Relaxed structures from a DFT study of Pb on Ru's site at the intrinsic stacking fault on (111) in Ru (Fm-3m)

They can include metastable forms, forms that only their symmetry keeps from distorting, and reference structures, such as a clean host or a free molecule. Many lattices were held, and may come from another functional. Learned potentials proposed many of the starting structures, and made any amorphous part.

A periodic cell with the fault and a point defect at one site (1 Pb and 131 Ru atoms), relaxed in r2SCAN:
132
Lattice="8.0307 -4.6366 0 0 9.2731 0 0 0 23.9451" pbc="T T T"
Ru 6.691 -2.318 0.045
Ru 0.001 0.001 0.044
Ru 2.676 0.001 0.044
Ru 5.355 0 0.041
Ru 8.03 0.001 0.041
Ru 1.338 2.317 0.044
Ru 4.016 2.319 0.045
Ru 6.692 2.317 0.041
Ru 2.678 4.637 0.041
Ru 5.353 4.637 0.041
Ru 1.338 6.954 0.045
Ru 4.016 6.954 0.041
Ru 5.357 -3.091 2.221
Ru 1.338 -0.773 2.218
Ru 4.013 -0.772 2.221
Ru 6.694 -0.776 2.221
Ru 0 1.545 2.218
Ru 2.677 1.545 2.218
Ru 5.35 1.546 2.221
Ru 1.338 3.862 2.221
Ru 4.014 3.861 2.221
Ru 6.694 3.865 2.221
Ru 0.002 6.185 2.221
Ru 2.675 6.185 2.221
Ru 5.34 -1.538 4.396
Ru 8.027 -1.542 4.398
Ru 1.338 0.773 4.409
Ru 4.021 0.774 4.398
Ru 6.692 0.773 4.421
Ru 2.681 3.095 4.398
Ru 5.367 3.099 4.396
Ru 8.029 3.086 4.398
Ru 1.338 5.394 4.396
Ru 4.015 5.409 4.421
Ru 6.687 5.411 4.398
Ru 2.678 7.722 4.398
Ru 6.686 -2.315 6.59
Ru 0.006 0.003 6.577
Ru 2.671 0.003 6.577
Ru 5.36 0.003 6.573
Ru 8.025 0.004 6.573
Ru 1.338 2.312 6.577
Ru 4.021 2.322 6.59
Ru 6.692 2.312 6.573
Ru 2.682 4.64 6.573
Ru 5.348 4.639 6.573
Ru 1.338 6.948 6.59
Ru 4.016 6.948 6.573
Ru 7.948 -3.043 8.673
Ru 2.76 1.593 8.673
Ru 1.338 8.405 8.673
Ru 5.356 -3.076 8.786
Ru 4.009 -0.769 8.804
Ru 6.68 -0.782 8.786
Ru 5.352 1.561 8.786
Ru 1.338 3.857 8.804
Ru 4.028 3.854 8.786
Ru 6.698 3.867 8.804
Ru 0.014 6.176 8.786
Ru 2.663 6.176 8.786
Pb 1.338 0.773 10.885
Ru 5.356 -1.547 10.971
Ru 8.004 -1.485 10.963
Ru 4.081 0.766 10.963
Ru 6.692 0.773 10.967
Ru 7.992 3.038 10.963
Ru 5.352 3.09 10.971
Ru 2.704 3.151 10.963
Ru 1.338 5.412 10.971
Ru 4.015 5.409 10.967
Ru 6.627 5.402 10.963
Ru 2.716 7.674 10.963
Ru 5.348 -3.088 13.091
Ru 4.014 -0.772 13.085
Ru 6.686 -0.769 13.091
Ru 5.36 1.549 13.091
Ru 1.338 3.862 13.085
Ru 4.021 3.867 13.091
Ru 6.693 3.864 13.085
Ru 0 6.175 13.091
Ru 2.677 6.175 13.091
Ru 8.003 -3.075 13.161
Ru 2.704 1.561 13.161
Ru 1.338 8.469 13.161
Ru 5.357 -1.547 15.242
Ru 1.338 0.773 15.224
Ru 5.351 3.089 15.242
Ru 1.338 5.413 15.242
Ru 6.68 -3.849 15.263
Ru 8.011 -1.542 15.263
Ru 4.028 0.788 15.263
Ru 6.692 0.773 15.254
Ru 2.696 3.094 15.263
Ru 4.015 5.409 15.254
Ru 0.007 7.709 15.263
Ru 2.67 7.709 15.263
Ru 4.017 -2.317 17.457
Ru 6.697 -2.321 17.451
Ru 2.685 -0.004 17.461
Ru 5.353 -0.002 17.457
Ru 1.338 2.327 17.461
Ru 4.01 2.315 17.451
Ru 6.691 2.32 17.457
Ru 0.002 4.637 17.457
Ru 2.675 4.637 17.457
Ru 5.354 4.634 17.457
Ru 8.023 4.632 17.461
Ru 1.338 6.961 17.451
Ru 1.338 -0.77 19.624
Ru 4.016 -0.773 19.622
Ru 6.692 -0.772 19.626
Ru 0.003 1.544 19.624
Ru 2.674 1.544 19.624
Ru 5.355 1.545 19.626
Ru 8.03 1.545 19.626
Ru 1.338 3.864 19.622
Ru 4.015 3.865 19.626
Ru 6.692 3.864 19.622
Ru 2.678 6.182 19.626
Ru 5.353 6.182 19.626
Ru 6.693 -3.863 21.807
Ru 2.676 -1.545 21.807
Ru 5.354 -1.546 21.81
Ru 1.338 0.773 21.803
Ru 4.015 0.774 21.807
Ru 6.692 0.773 21.807
Ru 0 3.09 21.807
Ru 2.677 3.09 21.807
Ru 5.353 3.091 21.81
Ru 1.338 5.41 21.81
Ru 4.015 5.409 21.807
Ru 0.001 7.728 21.807

A periodic cell with the fault and a point defect at one site (1 Pb and 131 Ru atoms), relaxed in r2SCAN:
132
Lattice="8.0307 -4.6366 0 0 9.2731 0 0 0 23.9451" pbc="T T T"
Ru 4.014 -2.317 0.035
Ru 6.694 -2.318 0.035
Ru 0.002 0.001 0.036
Ru 2.677 0 0.036
Ru 5.352 0.001 0.036
Ru 1.338 2.318 0.036
Ru 4.016 2.318 0.036
Ru 6.691 2.319 0.035
Ru 0 4.635 0.035
Ru 2.677 4.634 0.036
Ru 5.354 4.635 0.035
Ru 1.34 6.956 0.035
Ru 5.354 -3.091 2.236
Ru 8.027 -3.091 2.208
Ru 4.017 -0.776 2.208
Ru 6.682 -0.767 2.209
Ru 2.677 1.546 2.216
Ru 5.358 1.546 2.208
Ru 1.336 3.867 2.208
Ru 4.018 3.867 2.208
Ru 6.703 3.87 2.209
Ru 0 6.182 2.236
Ru 2.677 6.17 2.209
Ru 1.337 8.497 2.208
Ru 6.687 -3.858 4.397
Ru 5.351 -1.553 4.397
Ru 8.02 -1.539 4.415
Ru 1.34 0.774 4.396
Ru 4.014 0.774 4.396
Ru 6.697 0.779 4.397
Ru 2.677 3.089 4.396
Ru 5.365 3.097 4.415
Ru 1.331 5.411 4.397
Ru 4.023 5.411 4.397
Ru 0.003 7.72 4.397
Ru 2.677 7.715 4.415
Ru 2.677 -0.073 6.479
Ru 1.275 2.355 6.479
Ru 4.079 2.355 6.479
Ru 6.701 -2.306 6.584
Ru 0.021 0.012 6.612
Ru 5.333 0.012 6.612
Ru 8.024 -0.014 6.584
Ru 6.683 2.331 6.584
Ru 2.677 4.613 6.612
Ru 5.36 4.622 6.584
Ru 1.354 6.956 6.584
Ru 4 6.956 6.584
Pb 2.677 1.546 8.732
Ru 5.354 -3.091 8.81
Ru 7.921 -3.101 8.795
Ru 4.079 -0.863 8.795
Ru 6.691 -0.772 8.807
Ru 5.463 1.536 8.795
Ru 6.693 3.864 8.807
Ru 1.292 3.964 8.795
Ru 4.062 3.964 8.795
Ru 0 6.182 8.81
Ru 2.677 6.181 8.807
Ru 1.275 8.41 8.795
Ru 2.677 -1.535 10.969
Ru 5.356 -1.547 10.981
Ru 1.316 0.76 11.046
Ru 4.038 0.76 11.046
Ru 6.694 0.772 10.981
Ru 0.009 3.086 10.969
Ru 2.677 3.117 11.046
Ru 5.345 3.086 10.969
Ru 8.029 3.09 10.981
Ru 1.338 5.411 10.981
Ru 4.015 5.411 10.981
Ru 6.691 5.408 10.981
Ru 5.354 -3.091 13.089
Ru 8.02 -3.089 13.099
Ru 4.019 -0.783 13.099
Ru 6.697 -0.776 13.079
Ru 2.677 1.546 13.104
Ru 5.364 1.547 13.099
Ru 1.332 3.872 13.099
Ru 4.022 3.872 13.099
Ru 6.687 3.861 13.079
Ru 0 6.182 13.089
Ru 2.677 6.188 13.079
Ru 1.335 8.49 13.099
Ru 2.677 -1.539 15.235
Ru 1.332 0.769 15.247
Ru 4.022 0.769 15.247
Ru 0.006 3.088 15.235
Ru 2.677 3.099 15.247
Ru 5.348 3.088 15.235
Ru 5.356 -1.542 15.252
Ru 6.691 0.769 15.252
Ru 8.028 3.094 15.252
Ru 1.343 5.41 15.252
Ru 4.011 5.41 15.252
Ru 6.694 5.406 15.252
Ru 4.018 -2.318 17.451
Ru 6.691 -2.321 17.451
Ru 2.677 0.003 17.451
Ru 5.357 -0.002 17.45
Ru 1.341 2.317 17.451
Ru 4.013 2.317 17.451
Ru 6.694 2.316 17.451
Ru 0.001 4.639 17.451
Ru 2.677 4.641 17.45
Ru 5.352 4.639 17.451
Ru 8.027 4.634 17.45
Ru 1.336 6.955 17.451
Ru 5.354 -3.091 19.612
Ru 1.34 -0.773 19.617
Ru 4.014 -0.773 19.617
Ru 6.694 -0.774 19.619
Ru 0.001 1.547 19.617
Ru 2.677 1.546 19.613
Ru 5.353 1.547 19.617
Ru 1.338 3.862 19.617
Ru 4.016 3.862 19.617
Ru 6.691 3.863 19.619
Ru 0 6.182 19.612
Ru 2.677 6.184 19.619
Ru 6.692 -3.863 21.801
Ru 5.354 -1.546 21.801
Ru 8.03 -1.545 21.805
Ru 1.338 0.772 21.803
Ru 4.016 0.772 21.803
Ru 6.693 0.773 21.801
Ru 2.677 3.092 21.803
Ru 5.355 3.092 21.805
Ru 1.338 5.409 21.801
Ru 4.016 5.409 21.801
Ru 0 7.727 21.801
Ru 2.677 7.726 21.805

A periodic cell with the fault and a point defect at one site (1 Pb and 131 Ru atoms), relaxed in r2SCAN:
132
Lattice="8.0307 -4.6366 0 0 9.2731 0 0 0 23.9451" pbc="T T T"
Ru 4.004 -2.311 0.026
Ru 6.692 -2.314 0.024
Ru 0 0 0.03
Ru 2.681 -0.002 0.024
Ru 5.354 0 0.049
Ru 1.339 2.322 0.024
Ru 4.027 2.325 0.026
Ru 6.689 2.316 0.024
Ru 0 4.623 0.026
Ru 2.677 4.637 0.049
Ru 5.35 4.635 0.024
Ru 1.342 6.952 0.024
Ru 5.349 -3.088 2.229
Ru 1.334 -0.77 2.212
Ru 4.024 -0.768 2.208
Ru 6.684 -0.768 2.208
Ru 0 1.54 2.212
Ru 2.682 1.549 2.229
Ru 5.354 1.536 2.208
Ru 1.347 3.869 2.208
Ru 4.007 3.868 2.208
Ru 6.697 3.866 2.212
Ru 0 6.176 2.229
Ru 2.677 6.173 2.208
Ru 6.631 -3.828 4.308
Ru 1.4 0.808 4.308
Ru 0 7.657 4.308
Ru 5.346 -1.559 4.407
Ru 2.656 -1.533 4.436
Ru 4.007 0.786 4.407
Ru 6.708 0.773 4.407
Ru 0 3.067 4.436
Ru 2.685 3.077 4.407
Ru 5.375 3.103 4.436
Ru 1.323 5.41 4.407
Ru 4.024 5.423 4.407
Ru 4.015 -2.318 6.59
Ru 6.637 -2.224 6.598
Pb 0 0 6.598
Ru 2.787 0.001 6.598
Ru 5.354 0 6.584
Ru 6.638 2.223 6.598
Ru 4.016 2.318 6.59
Ru 1.394 2.413 6.598
Ru 0 4.636 6.59
Ru 2.677 4.637 6.584
Ru 5.244 4.637 6.598
Ru 1.393 6.859 6.598
Ru 5.372 -3.102 8.796
Ru 3.998 -0.784 8.814
Ru 6.711 -0.782 8.814
Ru 2.658 1.535 8.796
Ru 5.353 1.566 8.814
Ru 1.32 3.854 8.814
Ru 4.033 3.852 8.814
Ru 0 6.203 8.796
Ru 2.678 6.203 8.814
Ru 1.399 -0.808 8.899
Ru 0 1.616 8.899
Ru 6.631 3.829 8.899
Ru 6.687 -3.861 10.984
Ru 2.687 -1.551 10.973
Ru 5.355 -1.546 10.978
Ru 1.344 0.776 10.984
Ru 4.014 0.772 10.978
Ru 6.692 0.774 10.978
Ru 0 3.103 10.973
Ru 2.676 3.09 10.978
Ru 5.344 3.085 10.973
Ru 1.338 5.41 10.978
Ru 4.016 5.409 10.978
Ru 0 7.721 10.984
Ru 5.354 -3.091 13.079
Ru 1.339 -0.773 13.089
Ru 4.017 -0.772 13.084
Ru 6.691 -0.772 13.084
Ru 0 1.546 13.089
Ru 2.677 1.545 13.079
Ru 5.354 1.544 13.084
Ru 1.34 3.865 13.084
Ru 4.014 3.864 13.084
Ru 6.692 3.864 13.089
Ru 0 6.182 13.079
Ru 2.677 6.181 13.084
Ru 6.696 -3.866 15.247
Ru 2.678 -1.546 15.235
Ru 5.35 -1.54 15.244
Ru 1.334 0.77 15.247
Ru 4.022 0.774 15.244
Ru 6.69 0.766 15.244
Ru 0 3.092 15.235
Ru 2.681 3.096 15.244
Ru 5.353 3.09 15.235
Ru 1.341 5.403 15.244
Ru 4.009 5.41 15.244
Ru 0 7.732 15.247
Ru 4.018 -2.32 17.442
Ru 6.691 -2.32 17.444
Ru 0 0 17.44
Ru 2.676 0.001 17.444
Ru 5.354 0 17.441
Ru 1.339 2.317 17.444
Ru 4.013 2.317 17.442
Ru 6.694 2.318 17.444
Ru 0 4.64 17.442
Ru 2.677 4.637 17.441
Ru 5.355 4.638 17.444
Ru 1.337 6.955 17.444
Ru 5.352 -3.09 19.611
Ru 1.339 -0.773 19.612
Ru 4.016 -0.772 19.612
Ru 6.691 -0.773 19.612
Ru 0 1.546 19.612
Ru 2.679 1.547 19.611
Ru 5.354 1.544 19.612
Ru 1.34 3.864 19.612
Ru 4.015 3.865 19.612
Ru 6.692 3.863 19.612
Ru 0 6.18 19.611
Ru 2.676 6.181 19.612
Ru 6.693 -3.864 21.796
Ru 2.677 -1.545 21.799
Ru 5.355 -1.548 21.796
Ru 1.338 0.773 21.796
Ru 4.013 0.773 21.796
Ru 6.694 0.775 21.796
Ru 0 3.091 21.799
Ru 2.676 3.089 21.796
Ru 5.354 3.091 21.799
Ru 1.337 5.411 21.796
Ru 4.018 5.41 21.796
Ru 0 7.728 21.796

A periodic cell with the fault and a point defect at one site (1 Pb and 131 Ru atoms), relaxed in r2SCAN:
132
Lattice="8.0307 -4.6366 0 0 9.2731 0 0 0 23.9451" pbc="T T T"
Ru 6.7 -2.307 0.031
Ru 8.025 -0.012 0.031
Ru 6.684 2.329 0.031
Ru 5.359 4.624 0.031
Ru 1.352 6.956 0.031
Ru 4.002 6.956 0.031
Ru 0.021 0.012 0.058
Ru 5.332 0.012 0.058
Ru 2.677 4.612 0.058
Ru 5.354 -3.091 2.229
Ru 7.92 -3.091 2.229
Ru 4.071 -0.869 2.229
Ru 6.693 -0.773 2.228
Pb 2.677 1.546 2.23
Ru 5.465 1.545 2.229
Ru 6.692 3.863 2.228
Ru 1.283 3.96 2.229
Ru 4.071 3.96 2.229
Ru 0 6.182 2.229
Ru 2.677 6.183 2.228
Ru 1.283 8.405 2.229
Ru 2.677 -1.522 4.409
Ru 5.358 -1.532 4.434
Ru 6.683 0.762 4.434
Ru 0.02 3.079 4.409
Ru 5.333 3.079 4.409
Ru 8.026 3.105 4.434
Ru 1.353 5.406 4.434
Ru 4.001 5.406 4.434
Ru 6.702 5.399 4.434
Ru 1.278 0.738 4.525
Ru 4.076 0.738 4.525
Ru 2.677 3.161 4.525
Ru 6.686 -2.321 6.613
Ru 2.677 0.004 6.612
Ru 5.361 -0.004 6.595
Ru 8.03 0.007 6.613
Ru 1.342 2.316 6.612
Ru 4.012 2.316 6.612
Ru 6.699 2.316 6.613
Ru 2.677 4.645 6.595
Ru 5.355 4.644 6.613
Ru 8.024 4.633 6.595
Ru 1.333 6.95 6.613
Ru 4.021 6.95 6.613
Ru 5.354 -3.091 8.795
Ru 8.028 -3.089 8.821
Ru 4.015 -0.777 8.821
Ru 6.703 -0.779 8.82
Ru 2.677 1.546 8.814
Ru 5.357 1.548 8.821
Ru 1.335 3.865 8.821
Ru 4.019 3.865 8.821
Ru 6.681 3.858 8.82
Ru 0 6.182 8.795
Ru 2.677 6.195 8.82
Ru 1.339 8.496 8.821
Ru 2.677 -1.546 10.971
Ru 5.355 -1.546 10.971
Ru 1.339 0.773 10.971
Ru 4.015 0.773 10.971
Ru 6.694 0.772 10.971
Ru 0 3.091 10.971
Ru 2.677 3.091 10.971
Ru 5.354 3.091 10.971
Ru 8.03 3.09 10.971
Ru 1.338 5.411 10.971
Ru 4.016 5.411 10.971
Ru 6.691 5.409 10.971
Ru 5.354 -3.091 13.07
Ru 1.338 -0.772 13.073
Ru 4.015 -0.772 13.073
Ru 6.692 -0.773 13.074
Ru 0.001 1.545 13.073
Ru 2.677 1.546 13.073
Ru 5.353 1.545 13.073
Ru 1.339 3.864 13.073
Ru 4.015 3.864 13.073
Ru 6.693 3.864 13.074
Ru 0 6.182 13.07
Ru 2.677 6.182 13.074
Ru 6.692 -3.862 15.231
Ru 5.353 -1.546 15.231
Ru 8.028 -1.544 15.232
Ru 1.338 0.772 15.232
Ru 4.016 0.772 15.232
Ru 6.692 0.774 15.231
Ru 2.677 3.092 15.232
Ru 5.357 3.093 15.232
Ru 1.337 5.409 15.231
Ru 4.017 5.409 15.231
Ru 0.001 7.727 15.231
Ru 2.677 7.724 15.232
Ru 4.014 -2.318 17.431
Ru 6.693 -2.317 17.431
Ru 0 0 17.433
Ru 2.677 0.001 17.433
Ru 5.354 0 17.433
Ru 1.339 2.318 17.433
Ru 4.015 2.318 17.433
Ru 6.691 2.319 17.431
Ru 0 4.635 17.431
Ru 2.677 4.636 17.433
Ru 5.354 4.635 17.431
Ru 1.34 6.955 17.431
Ru 5.354 -3.091 19.62
Ru 8.027 -3.092 19.594
Ru 4.018 -0.776 19.594
Ru 6.681 -0.766 19.594
Ru 2.677 1.546 19.601
Ru 5.358 1.544 19.594
Ru 1.337 3.868 19.594
Ru 4.016 3.868 19.594
Ru 6.703 3.87 19.594
Ru 0 6.182 19.62
Ru 2.677 6.169 19.594
Ru 1.335 8.497 19.594
Ru 6.684 -3.86 21.783
Ru 5.355 -1.555 21.783
Ru 8.026 -1.543 21.804
Ru 1.343 0.775 21.787
Ru 4.011 0.775 21.787
Ru 6.701 0.777 21.783
Ru 2.677 3.086 21.787
Ru 5.359 3.094 21.804
Ru 1.33 5.415 21.783
Ru 4.023 5.415 21.783
Ru -0.001 7.718 21.783
Ru 2.677 7.722 21.804
Ru 2.677 -0.071 23.88
Ru 1.277 2.354 23.88
Ru 4.077 2.354 23.88

A periodic cell with the fault and a point defect at one site (1 Pb and 131 Ru atoms), relaxed in r2SCAN:
132
Lattice="8.0307 -4.6366 0 0 9.2731 0 0 0 23.9451" pbc="T T T"
Ru 4.015 -2.318 0.044
Ru 6.638 -2.224 0.044
Pb 0 0 0.044
Ru 2.786 0 0.044
Ru 5.354 0 0.044
Ru 6.638 2.224 0.044
Ru 4.015 2.318 0.044
Ru 1.393 2.413 0.044
Ru 0 4.637 0.044
Ru 2.677 4.637 0.044
Ru 5.245 4.637 0.044
Ru 1.393 6.86 0.044
Ru 5.376 -3.104 2.215
Ru 4.005 -0.785 2.243
Ru 6.709 -0.776 2.243
Ru 2.655 1.533 2.215
Ru 5.348 1.561 2.243
Ru 1.322 3.861 2.243
Ru 4.026 3.851 2.243
Ru 0 6.208 2.215
Ru 2.682 6.198 2.243
Ru 1.403 -0.81 2.337
Ru 0 1.62 2.337
Ru 6.628 3.826 2.337
Ru 6.698 -3.867 4.437
Ru 2.681 -1.548 4.423
Ru 5.354 -1.536 4.44
Ru 1.333 0.77 4.437
Ru 4.023 0.768 4.44
Ru 6.684 0.769 4.44
Ru 0 3.096 4.423
Ru 2.676 3.1 4.44
Ru 5.35 3.089 4.423
Ru 1.347 5.405 4.44
Ru 4.008 5.404 4.44
Ru 0 7.734 4.437
Ru 4.026 -2.325 6.613
Ru 6.689 -2.315 6.614
Ru 0 0 6.605
Ru 2.682 0.001 6.614
Ru 5.354 0 6.587
Ru 1.341 2.322 6.614
Ru 4.004 2.312 6.613
Ru 6.69 2.314 6.614
Ru 0 4.649 6.613
Ru 2.677 4.637 6.587
Ru 5.349 4.637 6.614
Ru 1.34 6.951 6.614
Ru 5.357 -3.093 8.808
Ru 1.339 -0.773 8.808
Ru 4.012 -0.774 8.809
Ru 6.695 -0.775 8.809
Ru 0 1.546 8.808
Ru 2.674 1.544 8.808
Ru 5.354 1.549 8.809
Ru 1.336 3.862 8.809
Ru 4.018 3.863 8.809
Ru 6.692 3.863 8.808
Ru 0 6.185 8.808
Ru 2.676 6.185 8.809
Ru 6.692 -3.864 10.966
Ru 2.677 -1.546 10.962
Ru 5.355 -1.545 10.966
Ru 1.339 0.773 10.966
Ru 4.015 0.772 10.966
Ru 6.691 0.773 10.966
Ru 0 3.091 10.962
Ru 2.676 3.092 10.966
Ru 5.354 3.091 10.962
Ru 1.339 5.41 10.966
Ru 4.015 5.408 10.966
Ru 0 7.727 10.966
Ru 5.354 -3.091 13.072
Ru 1.339 -0.773 13.068
Ru 4.015 -0.772 13.067
Ru 6.691 -0.773 13.067
Ru 0 1.546 13.068
Ru 2.677 1.546 13.072
Ru 5.355 1.545 13.067
Ru 1.339 3.863 13.067
Ru 4.015 3.865 13.067
Ru 6.692 3.864 13.068
Ru 0 6.182 13.072
Ru 2.676 6.182 13.067
Ru 6.692 -3.863 15.226
Ru 2.674 -1.544 15.226
Ru 5.354 -1.549 15.225
Ru 1.339 0.773 15.226
Ru 4.012 0.774 15.225
Ru 6.695 0.775 15.225
Ru 0 3.088 15.226
Ru 2.676 3.088 15.225
Ru 5.357 3.093 15.226
Ru 1.336 5.411 15.225
Ru 4.018 5.41 15.225
Ru 0 7.727 15.226
Ru 4.004 -2.312 17.421
Ru 6.69 -2.314 17.42
Ru 0 0 17.429
Ru 2.682 -0.001 17.42
Ru 5.354 0 17.447
Ru 1.34 2.323 17.42
Ru 4.026 2.325 17.421
Ru 6.689 2.315 17.42
Ru 0 4.624 17.421
Ru 2.677 4.637 17.447
Ru 5.349 4.636 17.42
Ru 1.341 6.951 17.42
Ru 5.35 -3.089 19.61
Ru 1.333 -0.77 19.597
Ru 4.023 -0.768 19.594
Ru 6.684 -0.769 19.594
Ru 0 1.539 19.597
Ru 2.681 1.548 19.61
Ru 5.354 1.536 19.594
Ru 1.347 3.868 19.594
Ru 4.008 3.869 19.594
Ru 6.698 3.867 19.597
Ru 0 6.177 19.61
Ru 2.676 6.173 19.594
Ru 6.628 -3.826 21.697
Ru 1.403 0.81 21.697
Ru 0 7.653 21.697
Ru 5.348 -1.561 21.791
Ru 2.655 -1.533 21.819
Ru 4.005 0.785 21.791
Ru 6.709 0.776 21.791
Ru 0 3.065 21.819
Ru 2.682 3.075 21.791
Ru 5.376 3.104 21.819
Ru 1.322 5.412 21.791
Ru 4.026 5.422 21.791
